Relaxed crystal structures

Sc5Se3 (Pnma), relaxed in r2SCAN+rVV10:
{"group": "Pnma", "cell": {"a": 10.524, "b": 8.139, "c": 7.227}, "sites": [["Sc", "4c", 0.0024, 0.25, 0.0207], ["Sc", "4c", 0.2238, 0.25, 0.3362], ["Sc", "4c", 0.2998, 0.25, 0.8459], ["Sc", "8d", 0.0692, 0.0604, 0.6798], ["Se", "4c", 0.4757, 0.25, 0.1083], ["Se", "8d", 0.1736, 0.5067, 0.0639]]}

Sc5Sb3 (Pnma), relaxed in r2SCAN+rVV10:
{"group": "Pnma", "cell": {"a": 11.103, "b": 8.714, "c": 7.625}, "sites": [["Sc", "4c", 0.0055, 0.25, 0.0257], ["Sc", "4c", 0.2306, 0.25, 0.3241], ["Sc", "4c", 0.2874, 0.25, 0.8432], ["Sc", "8d", 0.0663, 0.0598, 0.6951], ["Sb", "4c", 0.4768, 0.25, 0.0927], ["Sb", "8d", 0.1745, 0.51, 0.0647]]}

Ti5Sb3 (Pnma), relaxed in r2SCAN+rVV10:
{"group": "Pnma", "cell": {"a": 10.143, "b": 8.31, "c": 7.161}, "sites": [["Ti", "4c", 0.0044, 0.25, 0.0224], ["Ti", "4c", 0.2351, 0.25, 0.3177], ["Ti", "4c", 0.2828, 0.25, 0.8244], ["Ti", "8d", 0.0539, 0.0615, 0.705], ["Sb", "4c", 0.4737, 0.25, 0.0896], ["Sb", "8d", 0.1783, 0.5081, 0.0643]]}

Sc3Ga5 (Pnma), relaxed in r2SCAN+rVV10:
{"group": "Pnma", "cell": {"a": 10.9, "b": 9.179, "c": 5.707}, "sites": [["Sc", "4c", 0.0682, 0.25, 0.1505], ["Sc", "8d", 0.1464, 0.5061, 0.6085], ["Ga", "4c", 0.0059, 0.25, 0.6188], ["Ga", "4c", 0.2507, 0.25, 0.8388], ["Ga", "4c", 0.2945, 0.25, 0.3799], ["Ga", "8d", 0.0939, 0.5499, 0.1238]]}

Sc5Ga3 (Pbam), no spin, relaxed in r2SCAN+rVV10:
{"group": "Pbam", "cell": {"a": 6.093, "b": 11.665, "c": 4.555}, "sites": [["Sc", "2a", 0, 0, 0], ["Sc", "4g", 0.1419, 0.2753, 0], ["Sc", "4h", 0.1653, 0.6024, 0.5], ["Ga", "2c", 0, 0.5, 0], ["Ga", "4h", 0.1156, 0.8471, 0.5]]}

ScGa (Cmcm), no spin, relaxed in r2SCAN+rVV10:
{"group": "Cmcm", "cell": {"a": 4.029, "b": 10.149, "c": 3.858}, "sites": [["Sc", "4c", 0, 0.1382, 0.25], ["Ga", "4c", 0, 0.4193, 0.25]]}

Y3Ga5 (Pnma), relaxed in r2SCAN+rVV10:
{"group": "Pnma", "cell": {"a": 11.39, "b": 9.588, "c": 6.104}, "sites": [["Y", "4c", 0.0782, 0.25, 0.1495], ["Y", "8d", 0.1489, 0.5115, 0.6116], ["Ga", "4c", 0.0044, 0.25, 0.629], ["Ga", "4c", 0.2538, 0.25, 0.8196], ["Ga", "4c", 0.3027, 0.25, 0.4054], ["Ga", "8d", 0.0892, 0.5551, 0.1279]]}

Sc5As3 (Pnma), relaxed in r2SCAN+rVV10:
{"group": "Pnma", "cell": {"a": 10.706, "b": 8.121, "c": 7.221}, "sites": [["Sc", "4c", 0.0039, 0.25, 0.0293], ["Sc", "4c", 0.2222, 0.25, 0.3341], ["Sc", "4c", 0.2938, 0.25, 0.8487], ["Sc", "8d", 0.0713, 0.0532, 0.6905], ["As", "4c", 0.4815, 0.25, 0.084], ["As", "8d", 0.1725, 0.5093, 0.0632]]}

Zr5Sb3 (Pnma), relaxed in r2SCAN+rVV10:
{"group": "Pnma", "cell": {"a": 10.811, "b": 8.815, "c": 7.58}, "sites": [["Zr", "4c", 0.0036, 0.25, 0.0273], ["Zr", "4c", 0.2338, 0.25, 0.3189], ["Zr", "4c", 0.2888, 0.25, 0.8295], ["Zr", "8d", 0.0538, 0.0557, 0.6994], ["Sb", "4c", 0.4757, 0.25, 0.0894], ["Sb", "8d", 0.1781, 0.5082, 0.0662]]}

Hf5Sb3 (Pnma), relaxed in r2SCAN+rVV10:
{"group": "Pnma", "cell": {"a": 7.39, "b": 8.74, "c": 10.731}, "sites": [["Hf", "4c", 0.0278, 0.25, 0.011], ["Hf", "4c", 0.1948, 0.25, 0.2765], ["Hf", "4c", 0.3616, 0.25, 0.7853], ["Hf", "8d", 0.1977, 0.0569, 0.5613], ["Sb", "4c", 0.4192, 0.25, 0.0449], ["Sb", "8d", 0.0748, 0.0084, 0.8257]]}

Ti5As3 (Pnma), relaxed in r2SCAN+rVV10:
{"group": "Pnma", "cell": {"a": 9.774, "b": 7.721, "c": 6.716}, "sites": [["Ti", "4c", 0.0019, 0.25, 0.0294], ["Ti", "4c", 0.2312, 0.25, 0.3297], ["Ti", "4c", 0.2902, 0.25, 0.8415], ["Ti", "8d", 0.0608, 0.052, 0.6987], ["As", "4c", 0.4809, 0.25, 0.0841], ["As", "8d", 0.1751, 0.5094, 0.0717]]}

V5As3 (Pnma), relaxed in r2SCAN+rVV10:
{"group": "Pnma", "cell": {"a": 9.488, "b": 7.602, "c": 6.609}, "sites": [["V", "4c", 0.0074, 0.25, 0.0438], ["V", "4c", 0.2482, 0.25, 0.2957], ["V", "4c", 0.2817, 0.25, 0.8559], ["V", "8d", 0.0678, 0.0488, 0.7159], ["As", "4c", 0.5007, 0.25, 0.0716], ["As", "8d", 0.1731, 0.516, 0.0749]]}

Zr5Sb3 (P63/mcm), relaxed in r2SCAN+rVV10:
{"group": "P6_3/mcm", "cell": {"a": 8.473, "c": 5.753}, "sites": [["Zr", "4d", "1/3", "2/3", 0], ["Zr", "6g", 0.2544, 0, 0.25], ["Sb", "6g", 0.6133, 0, 0.25]]}

Zr5Ga3 (P63/mcm), relaxed in r2SCAN+rVV10:
{"group": "P6_3/mcm", "cell": {"a": 8.07, "c": 5.745}, "sites": [["Zr", "4d", "1/3", "2/3", 0], ["Zr", "6g", 0.2427, 0, 0.25], ["Ga", "6g", 0.6076, 0, 0.25]]}
